Relaxed point defects in KWO3 (Pn-3)

Each is one defect in a periodic cell, named by the atoms that it adds and removes. Nearby atoms may have rearranged, and its site needn't be the most stable one. Unless it was free, the lattice is the bulk crystal's, which may come from another functional.

One O vacancy (K24O71W24), relaxed in r2SCAN:
119
Lattice="-9.4758 -9.4758 0 0 9.4758 9.4758 -9.4758 0 -9.4758" pbc="T T T"
K -18.844 -9.372 -9.341
O -11.875 -2.383 -8.633
O -13.783 -3.686 -7.105
W -11.884 -3.669 -7.103
W -11.866 -1.071 -7.106
O -9.973 -1.072 -7.071
O -11.978 -5.233 -5.797
O -11.848 0.47 -5.788
K -15.088 -5.619 -5.632
O -11.88 -2.377 -5.573
K -8.557 0.883 -5.63
O -15.273 -2.357 -5.214
O -8.45 -2.354 -5.209
K -18.844 -4.842 -4.872
K -9.629 -4.626 -4.598
O -13.141 -7.118 -4.271
O -10.509 2.333 -4.289
K -10.403 -0.874 -3.867
O -7.093 2.376 -3.923
K -13.348 -3.81 -3.804
O -16.55 -4.255 -3.712
W -16.597 -2.362 -3.667
W -7.125 -2.378 -3.667
O -7.12 -0.482 -3.703
O -11.851 -8.644 -2.371
W -13.163 -7.102 -2.373
W -10.566 -7.123 -2.365
O -14.685 -5.776 -2.402
O -11.84 -5.583 -2.387
O -18.122 -2.369 -2.369
O -15.071 -2.369 -2.369
O -8.661 -2.369 -2.369
O -5.588 -2.369 -2.369
O -11.84 0.845 -2.351
O -9.005 1.046 -2.437
W -7.126 1.073 -2.39
W -13.163 2.364 -2.365
W -10.566 2.386 -2.373
O -9.004 3.714 -2.414
W -7.124 3.669 -2.391
O -11.851 3.906 -2.367
O -9.005 -5.784 -2.301
O -14.685 1.038 -2.336
O -5.222 1.051 -2.343
W -16.597 -2.376 -1.071
W -7.125 -2.36 -1.071
O -7.121 -0.465 -1.057
O -7.147 5.204 -1.055
O -7.12 -4.256 -1.035
O -16.55 -0.483 -1.026
K -10.403 -3.864 -0.871
K -13.348 -0.928 -0.934
K -3.827 -0.876 -0.886
O -7.119 2.384 -0.864
K -10.353 5.629 -0.901
O -3.688 2.339 -0.476
O -13.141 2.38 -0.467
O -10.409 2.401 -0.51
O -10.509 -7.071 -0.449
K -9.629 -0.112 -0.14
K -4.832 4.646 0.078
O -15.273 -2.381 0.476
O -8.45 -2.384 0.471
O -5.806 -2.317 0.471
O -8.454 7.078 0.476
O -11.88 -2.361 0.836
K -8.557 -5.621 0.892
K -15.088 0.881 0.894
K -5.668 0.894 0.874
K -8.568 3.808 0.918
O -11.848 -5.208 1.05
O -2.381 0.469 1.049
O -11.978 0.495 1.059
W -11.841 2.375 1.076
W -2.366 2.369 1.07
O -11.892 4.254 1.067
O -9.973 -3.666 2.333
O -4.283 -1.04 2.339
O -7.135 -3.877 2.384
W -11.866 -3.667 2.368
W -5.836 -2.36 2.368
W -8.432 -2.338 2.368
O -13.783 -1.052 2.367
W -11.884 -1.069 2.366
O -9.985 -1.014 2.372
O -7.127 -0.819 2.373
O -10.324 2.369 2.369
O -3.906 2.369 2.369
O -0.836 2.369 2.369
O -7.127 5.557 2.365
O -9.985 5.752 2.366
O -4.283 5.778 2.399
W -8.432 7.076 2.37
W -5.836 7.098 2.37
O -7.135 8.615 2.354
O -11.892 0.484 3.671
W -11.841 2.363 3.662
W -2.366 2.369 3.668
O -2.381 4.269 3.689
K -8.568 0.93 3.82
O -11.875 -2.355 3.895
K -5.668 3.844 3.864
O -8.454 -2.34 4.262
O -5.806 7.054 4.267
K -4.832 0.092 4.66
K -4.62 9.32 4.891
O -10.409 2.337 5.248
O -3.688 2.399 5.214
K -10.353 -0.891 5.639
O -7.119 2.354 5.602
K -3.827 5.614 5.623
O -7.147 -0.466 5.793
O -7.121 5.203 5.795
W -7.124 1.069 7.128
W -7.126 3.665 7.128
O -5.222 3.687 7.081
O -9.004 1.024 7.152
O -7.093 2.361 8.661
K -4.62 4.894 9.322
